Relaxed structures from a DFT study of an O vacancy near the interface of amorphous SiO2 on amorphous InGaZnO4

They can include metastable forms and reference structures, such as a clean host or a free molecule. Learned potentials proposed many of the starting structures, and made any amorphous part.

A reaction's end (Ga20H2In20O149Si35Zn20, charge +2), relaxed in r2SCAN:
246
Lattice="11 0 0 0 11 0 0 0 26.3236" pbc="T T T"
Si 9.333 10.089 0.137
O 4.757 10.272 0.057
O 7.642 9.97 0.233
O 6.74 1.886 0.42
O 9.805 0.548 0.502
Zn 0.474 5.779 0.54
O 1.568 7.468 0.513
Zn 8.867 2.14 0.556
O 4.663 3.739 0.575
Ga 6.273 0.151 0.725
O 2.159 2.496 0.723
O 2.108 10.399 0.822
In 5.408 5.787 0.906
O 9.571 6.021 0.965
O 6.625 7.469 1.147
O 10.027 9.033 1.187
In 8.621 7.565 1.824
Zn 3.014 3.87 1.948
Ga 0.923 8.728 1.869
O 9.094 3.275 2.111
In 1.89 0.997 2.177
O 1.087 4.746 2.178
O 6.004 10.788 2.493
O 4.286 5.422 2.669
Zn 4.586 9.378 2.694
Ga 10.714 3.635 2.838
O 2.723 8.455 2.84
O 10.992 7.5 3.096
O 5.976 2.852 3.167
O 0.709 10.246 3.153
Zn 7.838 2.554 3.319
O 0.496 2.058 3.364
O 3.137 2.535 3.429
O 3.476 10.93 3.369
O 8.136 8.548 3.588
Ga 5.529 4.522 3.769
Zn 0.835 5.927 3.836
Zn 3.653 6.986 3.756
Zn 7.444 10.314 3.764
O 6.998 5.631 3.856
In 5.018 1.208 3.995
O 8.526 0.912 4.089
Ga 2.222 9.82 4.154
O 5.118 8.233 4.309
O 10.374 4.562 4.485
In 10.591 0.623 4.584
In 9.917 8.195 4.739
Zn 6.844 7.427 4.754
O 2.393 6.139 4.966
Ga 2.461 2.162 5.114
In 8.407 4.98 5.319
O 6.254 10.911 5.265
O 1.629 0.528 5.445
O 4.74 4.564 5.44
O 7.301 3.222 5.573
O 2.516 9.003 5.729
O 10.003 9.973 5.71
O 8.533 6.986 5.815
O 4.141 1.789 5.868
Zn 5.13 9.333 5.976
O 0.124 7.113 6.133
In 7.893 1.223 6.194
O 10.044 1.886 6.253
O 1.828 3.51 6.302
Zn 10.819 3.682 6.28
Ga 3.129 4.949 6.281
Ga 1.858 7.494 6.529
Ga 5.692 3.58 6.718
O 6.24 8.06 7.087
O 9.422 4.844 7.307
In 2.014 10.474 7.29
O 6.131 1.867 7.471
O 2.886 6.309 7.492
Ga 9.942 6.704 7.506
O 4.234 10.144 7.518
Ga 4.517 0.971 7.561
O 6.587 4.997 7.642
Zn 9.951 9.927 7.614
O 7.936 10.783 7.831
O 3.987 3.871 7.86
Ga 7.486 8.96 8.057
Zn 10.367 1.686 8.248
O 1.567 8.627 8.231
O 2.777 1.245 8.294
O 9.191 8.241 8.271
Ga 2.346 3.036 8.373
Zn 5.735 6.643 8.391
O 8.549 2.319 8.46
Ga 7.961 4.084 8.536
O 0.272 10.998 8.456
O 0.531 3.26 8.777
O 0.247 6.24 8.854
Ga 7.015 1.269 9.104
In 2.252 6.969 9.431
O 4.354 7.598 9.48
O 5.152 0.64 9.568
O 6.522 3.26 9.734
Zn 4.783 4.12 9.728
Ga 10.761 4.707 9.675
In 4.783 9.563 9.693
O 6.89 9.086 9.809
Zn 0.88 9.628 9.983
O 8.916 4.699 10.058
O 3.055 3.045 10.233
O 6.34 6.143 10.445
O 3.501 5.548 10.574
O 7.738 0.808 10.74
In 3.321 1.099 10.664
O 2.807 10.13 10.663
In 8.387 9.837 11.047
O 1.36 7.989 11.136
O 10.418 10.425 11.056
Ga 7.961 5.856 11.272
Ga 4.802 6.73 11.3
In 7.656 2.806 11.43
O 0.516 4.9 11.364
Zn 2.383 4.288 11.539
O 9.063 7.218 11.77
O 4.75 8.504 12.021
O 9.565 2.312 12.236
Ga 10.782 0.743 12.28
O 5.833 2.484 12.404
In 0.155 6.835 12.44
O 1.121 1.989 12.501
O 7.573 4.592 12.559
O 3.673 0.924 12.741
In 2.692 8.971 12.688
Zn 10.945 3.672 12.84
O 7.622 9.493 12.953
H 9.074 2.183 13.127
O 4.562 5.709 13.069
Si 5.099 1.413 13.383
O 2.2 6.916 13.429
O 2.41 4.254 13.503
Ga 5.765 9.129 13.52
Zn 8.533 7.869 13.59
O 5.952 0.101 13.724
O 1.299 10.165 13.695
O 9.88 10.966 13.72
In 5.911 4.162 13.824
O 10.343 5.297 13.758
Si 3.136 5.694 13.932
O 10.441 8.293 13.873
Zn 7.885 0.143 14.139
In 2.476 2.164 14.142
O 6.598 7.614 14.312
Si 10.863 9.782 14.343
O 8.206 2.07 14.37
H 10.668 2.678 14.533
O 4.089 9.198 14.492
O 4.635 2.447 14.56
Si 9.403 2.555 15.349
Si 9.799 5.436 15.282
O 8.633 6.587 15.343
O 6.383 5.152 15.487
O 3.467 5.676 15.509
Si 6.972 6.619 15.557
O 9.144 4.06 15.842
O 10.502 9.955 15.932
O 1.892 1.957 16.027
Si 4.075 9.643 16.074
O 0.062 5.79 16.195
O 5.443 10.485 16.285
O 2.779 10.521 16.442
O 9.798 1.504 16.49
O 7.953 10.748 16.456
Si 9.564 10.929 16.826
O 4.376 3.701 17
Si 3.608 5.11 17.035
O 6.622 7.325 16.959
O 4.197 8.399 17.082
Si 6.534 0.151 17.248
Si 2.41 0.947 17.166
O 6.268 1.751 17.307
O 2.109 4.956 17.635
Si 0.602 5.546 17.692
Si 4.937 2.503 17.915
Si 5.275 7.468 17.858
O 3.746 1.408 17.979
O 4.496 6.064 17.997
O 1.243 0.768 18.26
O 0.593 7.021 18.352
O 9.867 10.685 18.377
O 10.621 4.542 18.502
O 6.527 10.554 18.741
Si 10.917 0.665 19.166
O 10.113 2.059 19.324
O 5.805 8.081 19.265
O 5.358 3.076 19.371
O 2.647 8.11 19.637
Si 10.373 3.578 19.781
Si 1.198 7.399 19.788
Si 5.928 9.587 19.897
O 4.405 9.948 20.322
O 3.157 4.015 20.407
O 0.313 0.063 20.596
O 1.384 6.033 20.618
O 0.226 8.424 20.569
O 0.697 3.513 20.688
Si 4.735 3.834 20.65
O 9.142 4.129 20.701
O 5.315 5.336 20.866
Si 3.394 8.825 20.893
Si 1.819 4.566 21.102
O 6.791 9.731 21.243
Si 0.683 9.732 21.425
O 4.119 7.648 21.753
O 2.265 9.595 21.756
O 4.989 2.976 21.995
Si 5.067 6.379 22.081
Si 8.851 3.965 22.285
O 6.532 6.935 22.429
O 7.557 3.045 22.535
O 1.976 4.663 22.697
O 6.129 0.812 22.834
O 10.919 9.782 22.825
Si 6.819 10.351 22.762
O 8.951 8.029 22.871
Si 6.134 2.409 22.98
O 10.192 3.4 22.985
O 8.588 5.398 23.065
O 8.402 10.601 23.068
Si 7.897 6.878 23.245
O 4.418 5.54 23.34
Si 9.482 9.466 23.439
O 6.157 9.366 23.838
Si 2.966 5.031 23.901
O 5.784 2.842 24.512
Si 10.597 3.406 24.556
O 2.382 6.316 24.719
O 0.762 2.318 24.806
O 3.004 3.673 24.804
O 7.605 6.922 24.853
O 9.685 9.429 25.031
O 3.005 0.898 25.141
O 2.835 9.066 25.068
O 10.929 4.892 25.165
O 9.15 3.136 25.288
Si 2.264 2.348 25.424
In 8.726 5.233 25.607
In 6.195 8.446 25.629
Si 2.764 7.553 25.694
Si 3.156 10.447 25.894
Si 5.961 3.196 26.079
O 4.318 7.268 26.173
O 6.891 4.535 26.297

A reaction's end (Ga20H2In20O149Si35Zn20, charge +2), relaxed in r2SCAN:
246
Lattice="11 0 0 0 11 0 0 0 26.3236" pbc="T T T"
Si 9.332 10.094 0.124
O 4.738 10.267 0.122
O 7.639 9.973 0.201
O 6.738 1.893 0.398
O 9.787 0.555 0.498
O 1.575 7.466 0.503
Zn 8.853 2.149 0.589
O 4.669 3.748 0.582
Zn 0.485 5.784 0.552
Ga 6.283 0.161 0.721
O 2.179 2.5 0.74
O 2.071 10.401 0.82
In 5.423 5.79 0.914
O 9.583 6.016 0.99
O 6.659 7.46 1.153
O 10.024 9.038 1.176
In 8.65 7.564 1.87
Ga 0.931 8.746 1.853
Zn 3.023 3.881 1.968
O 9.073 3.282 2.141
In 1.888 1.01 2.188
O 1.099 4.754 2.183
O 6.042 10.825 2.493
Zn 4.608 9.41 2.639
O 4.305 5.431 2.673
Ga 10.711 3.65 2.831
O 2.718 8.472 2.81
O 10.986 7.509 3.076
O 5.997 2.877 3.167
O 0.716 10.255 3.164
O 0.479 2.063 3.334
O 3.497 10.955 3.332
Zn 7.855 2.544 3.389
O 3.15 2.558 3.459
O 8.157 8.558 3.633
Zn 3.675 7.016 3.725
Ga 5.556 4.546 3.776
Zn 0.839 5.946 3.845
Zn 7.443 10.322 3.784
O 7.008 5.675 3.901
In 5.026 1.238 4.001
O 8.55 0.897 4.146
Ga 2.253 9.835 4.123
O 5.125 8.274 4.237
O 10.381 4.581 4.472
In 10.626 0.639 4.604
In 9.969 8.226 4.745
Zn 6.845 7.464 4.815
O 2.42 6.166 4.95
Ga 2.511 2.205 5.16
In 8.418 4.984 5.329
O 6.236 10.937 5.256
O 1.682 0.571 5.439
O 4.763 4.58 5.442
O 7.317 3.211 5.571
O 2.603 9.048 5.701
O 8.62 6.989 5.846
O 10.141 9.971 5.75
O 4.193 1.852 5.922
Zn 5.066 9.397 5.908
O 0.211 7.119 6.103
In 7.924 1.228 6.243
O 10.099 1.902 6.262
O 1.853 3.57 6.301
Zn 10.852 3.699 6.253
Ga 3.151 4.973 6.259
Ga 1.943 7.535 6.499
Ga 5.673 3.537 6.712
O 6.217 8.02 6.89
O 9.454 4.819 7.283
In 2.026 10.509 7.275
O 3.177 6.438 7.41
Ga 9.974 6.703 7.441
O 6.157 1.852 7.499
O 4.24 10.154 7.526
Ga 4.53 0.976 7.647
O 6.54 4.967 7.662
Zn 9.914 9.95 7.651
O 7.934 10.688 7.783
O 4.012 3.938 7.906
Zn 5.318 6.613 7.987
Ga 7.458 8.845 7.964
O 1.62 8.626 8.18
O 2.774 1.281 8.326
Zn 10.433 1.721 8.255
O 9.196 8.209 8.268
O 8.573 2.265 8.424
Ga 2.425 3.088 8.469
Ga 7.95 4.043 8.524
O 0.296 10.998 8.451
O 0.36 6.212 8.726
O 0.597 3.272 8.838
Ga 7.009 1.243 9.141
In 2.272 7.006 9.407
O 4.408 7.575 9.477
O 5.143 0.645 9.588
Ga 10.762 4.752 9.61
O 6.866 8.94 9.715
In 4.797 9.569 9.717
O 6.638 3.167 9.79
Zn 4.925 4.146 9.823
O 8.917 4.831 9.931
Zn 0.913 9.646 9.956
O 3.19 3.103 10.292
O 2.838 10.097 10.636
O 7.748 0.627 10.732
O 3.305 5.641 10.655
O 6.163 5.792 10.655
In 3.153 1.111 10.752
In 8.439 9.614 10.897
O 10.404 10.343 11
O 1.359 8.033 11.113
Ga 7.904 5.809 11.207
Ga 4.719 6.713 11.303
O 0.366 4.986 11.362
In 7.751 2.596 11.487
Zn 2.201 4.264 11.519
O 8.979 7.223 11.698
O 9.763 2.392 11.859
Ga 10.758 0.849 12.021
O 4.768 8.493 12.018
O 1.41 1.665 12.12
O 5.913 2.461 12.427
In 0.186 6.921 12.417
Zn 10.035 4.084 12.571
O 7.86 4.489 12.554
O 3.814 0.794 12.75
In 2.723 8.985 12.675
O 7.617 9.475 12.821
O 4.561 5.685 13.096
Si 5.174 1.385 13.418
O 2.201 6.901 13.41
O 2.398 4.216 13.473
Zn 8.515 7.88 13.539
Ga 5.794 9.146 13.505
O 9.979 0.109 13.599
In 5.952 4.17 13.736
O 6.057 0.097 13.801
Zn 8.009 0.182 13.76
O 10.307 5.474 13.808
O 10.381 8.387 13.783
O 1.375 10.11 13.772
In 2.493 2.106 13.937
Si 3.111 5.648 13.914
H 10.767 2.614 14.294
O 6.661 7.632 14.305
Si 10.869 9.864 14.257
O 8.012 2.089 14.377
O 4.637 2.457 14.521
O 4.133 9.198 14.487
H 0.155 2.5 14.945
Si 9.803 5.518 15.335
O 6.481 5.138 15.401
Si 8.963 2.54 15.52
O 3.415 5.675 15.505
O 8.65 6.644 15.504
Si 6.981 6.635 15.565
O 1.871 1.946 15.841
O 9.172 4.067 15.783
O 10.432 10.028 15.835
Si 4.052 9.651 16.061
O 0.087 5.742 16.235
O 5.402 10.494 16.337
O 2.751 10.537 16.394
O 9.678 1.528 16.488
O 7.919 10.7 16.581
Si 9.515 10.901 16.826
O 6.528 7.31 16.946
Si 2.396 0.996 17.039
O 4.446 3.755 16.955
Si 3.588 5.109 17.02
O 4.118 8.411 17.081
Si 6.499 0.15 17.289
O 6.293 1.772 17.288
O 2.11 4.871 17.652
Si 0.62 5.491 17.733
O 3.728 1.467 17.854
Si 4.943 2.532 17.867
Si 5.196 7.487 17.858
O 4.421 6.085 18.011
O 1.224 0.903 18.138
O 9.943 10.667 18.345
O 0.608 6.971 18.375
O 10.615 4.494 18.522
O 6.431 10.626 18.809
Si 10.976 0.673 19.121
O 5.753 8.116 19.248
O 10.109 2.021 19.35
O 5.327 3.07 19.346
O 2.63 8.069 19.684
Si 10.377 3.539 19.815
Si 1.175 7.37 19.82
Si 5.864 9.603 19.928
O 3.156 4.046 20.413
O 4.344 9.937 20.383
O 0.47 0.041 20.503
Si 4.732 3.832 20.638
O 0.195 8.414 20.565
O 0.709 3.474 20.708
O 9.144 4.095 20.722
O 1.324 6.008 20.663
O 5.342 5.322 20.864
Si 3.37 8.781 20.947
Si 1.812 4.549 21.128
O 6.742 9.716 21.268
Si 0.679 9.723 21.407
O 4.126 7.608 21.778
O 2.23 9.507 21.83
O 4.986 2.962 21.973
Si 5.088 6.349 22.092
Si 8.849 3.945 22.309
O 6.546 6.921 22.44
O 7.549 3.031 22.552
O 1.983 4.639 22.719
O 6.084 0.807 22.848
O 10.845 9.875 22.754
Si 6.76 10.339 22.788
O 8.957 8.035 22.866
Si 6.115 2.404 22.983
O 10.19 3.38 23.009
O 8.601 5.391 23.065
O 8.336 10.592 23.107
Si 7.917 6.872 23.248
O 4.439 5.5 23.342
Si 9.456 9.485 23.43
Si 2.982 5.016 23.913
O 6.085 9.356 23.857
O 5.759 2.852 24.506
Si 10.603 3.406 24.58
O 2.41 6.316 24.712
O 0.769 2.318 24.83
O 3.014 3.666 24.821
O 7.633 6.929 24.855
O 9.713 9.447 25.015
O 2.847 9.066 25.078
O 3.013 0.894 25.159
O 10.94 4.897 25.171
O 9.16 3.145 25.319
Si 2.273 2.345 25.444
In 8.738 5.239 25.633
In 6.214 8.435 25.644
Si 2.78 7.55 25.697
Si 3.149 10.443 25.916
Si 5.955 3.204 26.072
O 4.332 7.269 26.184
O 6.889 4.543 26.277

A reaction's end (Ga20H2In20O149Si35Zn20, charge +2), relaxed in r2SCAN:
246
Lattice="11 0 0 0 11 0 0 0 26.3236" pbc="T T T"
O 6.871 4.551 0.039
Si 9.264 10.105 0.14
O 7.571 9.997 0.232
O 4.609 10.305 0.328
O 6.68 1.914 0.387
O 9.725 0.573 0.466
Zn 8.803 2.178 0.64
O 4.611 3.791 0.578
Zn 0.46 5.793 0.601
O 1.533 7.489 0.558
Ga 6.241 0.196 0.76
O 2.079 2.56 0.754
O 1.919 10.442 0.823
In 5.421 5.824 0.94
O 9.566 6.004 1.081
O 6.74 7.437 1.177
O 9.969 9.073 1.212
Zn 2.996 3.943 1.948
Ga 0.846 8.824 1.891
In 8.708 7.565 2.037
In 1.794 1.071 2.196
O 9.112 3.146 2.275
O 1.058 4.798 2.27
Zn 4.494 9.524 2.479
O 6.067 10.913 2.543
O 4.319 5.478 2.693
O 2.535 8.546 2.844
Ga 10.686 3.696 2.971
O 6.065 2.956 3.188
O 10.825 7.584 3.175
O 0.656 10.396 3.18
O 3.432 0.021 3.257
O 3.216 2.634 3.402
O 0.596 2.191 3.606
Zn 7.893 2.541 3.611
Zn 3.574 7.084 3.628
Ga 5.562 4.595 3.804
O 8.131 8.577 3.811
In 4.991 1.312 3.904
Zn 0.729 6.02 3.917
Zn 7.329 10.338 3.944
O 7.044 5.714 4.017
O 5.031 8.357 4.011
Ga 2.201 9.937 4.166
O 8.556 0.821 4.328
O 10.25 4.671 4.56
In 10.645 0.626 4.733
Zn 6.646 7.501 4.693
O 2.393 6.224 4.913
Ga 2.452 2.304 5.047
In 9.925 8.263 4.959
O 6.005 10.996 5.305
O 1.839 0.604 5.44
O 4.805 4.705 5.481
O 7.308 3.163 5.646
In 8.271 5.094 5.612
O 2.733 9.059 5.686
O 4.254 2.064 5.846
Zn 4.91 9.349 5.818
O 10.838 9.841 5.867
Ga 3.136 5.018 6.201
O 0.223 7.009 6.189
O 8.598 7.148 6.229
O 10.133 1.919 6.335
O 1.862 3.621 6.253
Zn 10.851 3.732 6.255
In 7.914 1.216 6.42
Ga 1.948 7.575 6.476
Ga 5.624 3.506 6.722
O 6.087 7.91 6.659
O 8.278 10.247 7.051
Ga 4.554 0.94 7.323
In 2.024 10.508 7.272
O 9.477 4.783 7.369
O 3.166 6.442 7.385
O 6.643 4.921 7.606
Ga 10.102 6.643 7.65
Ga 7.614 8.578 7.55
O 4.283 10.153 7.558
O 6.122 1.787 7.696
Zn 10.086 9.859 7.716
O 4.053 3.966 7.929
Zn 5.289 6.601 7.917
O 1.626 8.604 8.167
O 2.933 1.263 8.266
Zn 10.447 1.709 8.287
O 0.393 0.043 8.495
O 8.508 2.12 8.476
Ga 2.497 3.037 8.474
O 9.3 8.135 8.516
Ga 7.998 3.984 8.58
O 0.664 3.208 8.808
O 0.437 6.079 8.875
O 6.899 9.039 9.258
In 2.329 6.968 9.393
O 4.428 7.576 9.427
Ga 6.853 1.423 9.533
In 4.874 9.569 9.623
Zn 4.933 4.175 9.824
Ga 10.854 4.577 9.761
O 6.691 3.287 9.919
O 5.255 0.578 10.037
O 8.995 4.765 9.982
Zn 1.005 9.639 9.993
O 3.205 3.033 10.299
O 6.303 5.959 10.527
O 3.498 5.575 10.594
In 8.497 8.998 10.556
O 10.217 10.11 10.64
O 2.933 10.031 10.65
In 3.24 1.05 10.782
O 7.982 0.831 10.994
O 1.423 7.964 11.093
Ga 7.968 5.775 11.206
Ga 4.824 6.736 11.243
O 9.986 2.585 11.443
O 0.638 4.897 11.414
Ga 10.293 0.751 11.474
Zn 2.483 4.263 11.575
O 9.076 7.171 11.603
O 1.181 1.042 11.663
In 7.917 2.835 11.743
O 4.756 8.435 12.007
H 1.372 0.458 12.436
O 5.859 2.628 12.365
In 0.218 6.85 12.373
O 7.496 9.294 12.451
O 7.768 4.698 12.681
In 2.737 8.917 12.656
Zn 10.76 3.738 12.764
O 3.612 1.278 12.936
Zn 7.897 0.168 12.973
O 4.597 5.719 13.107
O 9.899 0.046 13.209
Si 5.191 1.513 13.345
O 5.965 0.106 13.447
O 2.218 6.91 13.435
Ga 5.789 9.151 13.423
Zn 8.514 7.944 13.48
O 2.476 4.24 13.559
O 10.385 8.383 13.598
O 1.344 10.139 13.598
O 10.381 5.405 13.695
In 6.045 4.271 13.835
O 8.169 2.055 13.88
Si 3.18 5.726 13.951
Si 10.8 9.906 14
H 10.674 2.628 14.143
O 6.733 7.815 14.405
O 4.127 9.245 14.451
In 2.925 2.499 14.619
O 5.02 2.471 14.689
Si 9.314 2.493 14.918
Si 9.789 5.413 15.203
O 8.695 6.609 15.373
O 9.069 3.986 15.474
O 6.359 5.322 15.499
O 3.439 5.696 15.538
Si 7.053 6.742 15.611
O 10.316 10.047 15.553
Si 4.11 9.691 16.033
O 9.698 1.522 16.122
O 1.857 1.952 16.162
O 0.042 5.6 16.178
O 5.398 10.643 16.229
O 2.784 10.515 16.46
O 7.889 10.751 16.56
Si 9.49 10.973 16.586
O 4.311 3.713 16.982
O 6.717 7.385 17.047
O 4.292 8.443 17.034
Si 3.605 5.167 17.072
Si 6.499 0.213 17.258
Si 2.449 0.904 17.255
O 6.298 1.829 17.354
O 2.114 5.008 17.682
Si 0.563 5.491 17.694
Si 4.952 2.551 17.929
Si 5.323 7.515 17.873
O 3.807 1.41 17.987
O 4.536 6.105 17.992
O 10.01 10.702 18.079
O 0.469 6.978 18.324
O 1.361 0.744 18.412
O 10.616 4.473 18.514
O 6.366 10.61 18.756
Si 10.903 0.612 19.076
O 10.101 2.005 19.226
O 5.759 8.118 19.312
O 5.319 3.179 19.368
O 2.515 8.059 19.625
Si 10.354 3.494 19.775
Si 1.066 7.342 19.773
Si 5.799 9.64 19.918
O 4.247 9.943 20.284
O 3.103 4.032 20.454
O 0.095 10.955 20.522
O 1.249 5.965 20.584
O 0.089 8.338 20.583
O 0.658 3.429 20.72
Si 4.688 3.885 20.67
O 9.107 4.014 20.684
O 5.256 5.389 20.879
Si 3.256 8.811 20.864
Si 1.738 4.536 21.13
O 6.607 9.8 21.3
Si 0.528 9.679 21.396
O 2.115 9.579 21.712
O 4.004 7.666 21.752
O 4.967 3.004 21.99
Si 4.979 6.422 22.094
Si 8.804 3.936 22.273
O 6.426 7.001 22.478
O 7.531 2.996 22.554
O 1.89 4.71 22.724
O 10.8 9.787 22.813
Si 6.688 10.375 22.835
O 6.014 0.841 22.946
O 8.503 5.403 22.938
O 8.856 8.037 22.861
Si 6.082 2.441 23.011
O 10.135 3.428 23.034
O 8.281 10.595 23.11
Si 7.832 6.854 23.213
O 4.343 5.555 23.337
Si 9.375 9.465 23.45
Si 2.902 5.051 23.922
O 6.033 9.407 23.94
O 5.733 2.955 24.514
Si 10.54 3.442 24.603
O 0.703 2.344 24.839
O 2.946 3.683 24.809
O 2.377 6.332 24.784
O 7.586 6.872 24.834
O 9.595 9.404 25.044
O 2.816 9.09 25.138
O 2.964 0.924 25.216
O 10.889 4.934 25.203
O 9.11 3.187 25.37
Si 2.204 2.376 25.457
In 8.707 5.28 25.71
In 6.27 8.41 25.675
Si 2.748 7.573 25.761
Si 3.059 10.472 25.981
Si 5.912 3.241 26.093
O 4.313 7.318 26.256

A reaction's end (Ga20H2In20O149Si35Zn20, charge +2), relaxed in r2SCAN:
246
Lattice="11 0 0 0 11 0 0 0 26.3236" pbc="T T T"
Si 9.327 10.098 0.137
O 4.73 10.268 0.132
O 7.634 9.981 0.209
O 6.732 1.897 0.396
O 9.784 0.557 0.521
O 1.57 7.462 0.511
Zn 8.841 2.151 0.601
O 4.664 3.751 0.585
Zn 0.475 5.781 0.574
Ga 6.276 0.167 0.725
O 2.165 2.499 0.742
O 2.058 10.4 0.812
In 5.428 5.795 0.921
O 9.571 6.003 1.011
O 6.667 7.463 1.164
O 10.018 9.034 1.181
In 8.655 7.564 1.894
Ga 0.926 8.745 1.859
Zn 3.017 3.885 1.961
In 1.86 1.006 2.182
O 9.068 3.241 2.181
O 1.083 4.745 2.203
O 6.035 10.834 2.495
Zn 4.587 9.42 2.628
O 4.301 5.433 2.671
O 2.699 8.477 2.817
Ga 10.702 3.638 2.86
O 10.974 7.498 3.078
O 0.71 10.269 3.148
O 6.01 2.877 3.177
O 3.478 10.961 3.315
O 0.495 2.069 3.39
Zn 7.858 2.5 3.437
O 3.158 2.573 3.45
Zn 3.669 7.021 3.717
O 8.168 8.569 3.664
Ga 5.547 4.544 3.774
Zn 7.393 10.308 3.818
O 7.002 5.673 3.908
Zn 0.823 5.936 3.869
In 5 1.248 3.985
Ga 2.235 9.848 4.131
O 8.55 0.847 4.207
O 5.123 8.278 4.213
O 10.36 4.564 4.499
In 10.627 0.621 4.638
Zn 6.829 7.462 4.819
In 9.976 8.204 4.766
O 2.422 6.167 4.944
Ga 2.493 2.229 5.138
In 8.398 4.98 5.338
O 6.171 10.947 5.259
O 1.712 0.578 5.426
O 4.753 4.599 5.44
O 7.296 3.197 5.599
O 2.634 9.041 5.695
O 10.483 9.879 5.78
O 4.188 1.902 5.913
O 8.612 6.988 5.859
Zn 5.02 9.387 5.902
O 0.216 7.037 6.099
In 7.89 1.224 6.295
O 10.082 1.87 6.304
O 1.828 3.576 6.301
Zn 10.823 3.67 6.284
Ga 3.137 4.976 6.26
Ga 1.934 7.536 6.488
Ga 5.632 3.526 6.705
O 6.187 7.999 6.868
O 9.416 4.807 7.3
In 1.956 10.495 7.255
O 3.176 6.444 7.41
O 6.103 1.835 7.534
Ga 9.986 6.67 7.456
O 4.216 10.155 7.54
Ga 4.462 0.979 7.61
Zn 9.947 9.874 7.629
O 8.059 10.555 7.58
O 6.5 4.96 7.666
O 3.966 3.931 7.898
Ga 7.472 8.805 7.908
Zn 5.284 6.622 7.978
O 1.589 8.608 8.161
O 2.717 1.272 8.286
Zn 10.346 1.675 8.302
O 9.194 8.143 8.297
O 8.479 2.265 8.443
Ga 2.363 3.071 8.438
Ga 7.927 4.075 8.523
O 0.266 10.977 8.492
O 0.374 6.167 8.732
O 0.532 3.241 8.821
Ga 6.822 1.424 9.255
In 2.265 7.004 9.404
O 4.386 7.601 9.481
O 5.046 0.693 9.628
Ga 10.75 4.725 9.63
O 6.848 9.032 9.646
In 4.766 9.599 9.689
O 6.564 3.256 9.849
Zn 4.827 4.208 9.807
O 8.905 4.798 9.963
Zn 0.882 9.654 9.975
O 3.106 3.1 10.266
O 3.364 5.622 10.63
O 6.206 5.892 10.647
O 2.804 10.107 10.65
O 7.681 0.714 10.731
In 3.108 1.123 10.769
In 8.389 9.715 10.846
O 10.367 10.372 11.021
O 1.348 8.03 11.1
Ga 7.923 5.835 11.228
Ga 4.741 6.751 11.302
O 0.375 4.992 11.369
In 7.76 2.67 11.532
Zn 2.208 4.286 11.52
O 9.017 7.224 11.711
O 9.766 2.409 11.878
O 4.76 8.525 12.018
Ga 10.749 0.858 12.059
O 1.394 1.675 12.162
In 0.167 6.939 12.418
O 5.92 2.491 12.463
Zn 10.086 4.083 12.603
O 7.852 4.532 12.593
In 2.714 8.998 12.675
O 3.814 0.824 12.756
O 7.599 9.515 12.778
O 4.561 5.717 13.098
Si 5.171 1.408 13.436
O 2.196 6.918 13.399
O 2.405 4.237 13.472
Zn 8.508 7.93 13.506
Ga 5.785 9.176 13.503
O 9.972 0.118 13.632
O 6.052 0.118 13.823
Zn 8.002 0.197 13.774
In 5.943 4.204 13.762
O 10.322 5.48 13.825
O 10.372 8.397 13.806
O 1.364 10.113 13.78
Si 3.11 5.674 13.914
In 2.498 2.132 13.956
O 6.681 7.68 14.302
Si 10.864 9.87 14.284
O 8.041 2.104 14.375
H 10.728 2.607 14.368
O 4.627 2.473 14.544
O 4.126 9.214 14.491
H 0.145 2.465 15.005
Si 9.8 5.535 15.348
O 6.457 5.19 15.417
Si 9 2.552 15.515
O 3.407 5.699 15.505
O 8.649 6.66 15.516
Si 6.985 6.679 15.568
O 1.831 1.964 15.847
O 9.169 4.082 15.794
O 10.432 10.038 15.862
Si 4.04 9.67 16.064
O 0.083 5.76 16.25
O 5.392 10.506 16.349
O 2.741 10.564 16.384
O 9.669 1.537 16.515
O 7.909 10.711 16.591
Si 9.505 10.911 16.846
O 6.522 7.369 16.938
Si 2.374 1.013 17.043
O 4.439 3.775 16.952
Si 3.588 5.134 17.02
O 4.096 8.432 17.089
Si 6.489 0.166 17.298
O 6.275 1.785 17.291
O 2.112 4.899 17.659
Si 0.618 5.508 17.745
O 3.704 1.494 17.851
Si 4.929 2.55 17.866
Si 5.19 7.517 17.857
O 4.432 6.105 18.005
O 1.207 0.904 18.144
O 0.598 6.985 18.392
O 9.926 10.675 18.367
O 10.62 4.502 18.531
O 6.421 10.647 18.82
Si 10.964 0.681 19.136
O 5.313 3.086 19.345
O 5.744 8.136 19.251
O 10.103 2.032 19.363
O 2.624 8.076 19.7
Si 10.376 3.55 19.825
Si 1.167 7.382 19.837
Si 5.857 9.62 19.937
O 3.15 4.067 20.42
O 4.337 9.949 20.396
O 0.467 0.053 20.517
Si 4.727 3.846 20.642
O 0.189 8.428 20.581
O 0.707 3.481 20.719
O 9.144 4.11 20.731
O 1.311 6.019 20.68
O 5.342 5.333 20.87
Si 3.366 8.79 20.96
Si 1.806 4.56 21.14
O 6.737 9.725 21.276
Si 0.677 9.736 21.422
O 4.123 7.617 21.789
O 2.227 9.517 21.844
O 4.982 2.969 21.972
Si 5.087 6.357 22.101
Si 8.844 3.956 22.317
O 6.543 6.931 22.451
O 7.543 3.043 22.555
O 1.978 4.644 22.73
O 10.844 9.888 22.769
Si 6.757 10.348 22.796
O 6.08 0.816 22.853
O 8.954 8.046 22.875
Si 6.11 2.414 22.984
O 10.181 3.387 23.02
O 8.599 5.402 23.074
O 8.333 10.604 23.112
O 4.438 5.502 23.347
Si 7.915 6.882 23.258
Si 9.452 9.497 23.441
Si 2.982 5.016 23.922
O 6.085 9.367 23.869
O 5.752 2.862 24.506
Si 10.598 3.41 24.591
O 2.414 6.313 24.726
O 0.764 2.319 24.831
O 3.012 3.663 24.825
O 7.633 6.937 24.864
O 9.707 9.46 25.025
O 2.846 9.062 25.081
O 3.009 0.894 25.16
O 10.936 4.901 25.184
O 9.157 3.148 25.335
Si 2.267 2.343 25.445
In 8.735 5.247 25.64
Si 2.778 7.549 25.708
In 6.215 8.441 25.655
Si 3.143 10.442 25.916
Si 5.949 3.209 26.073
O 4.332 7.275 26.198
O 6.885 4.546 26.279
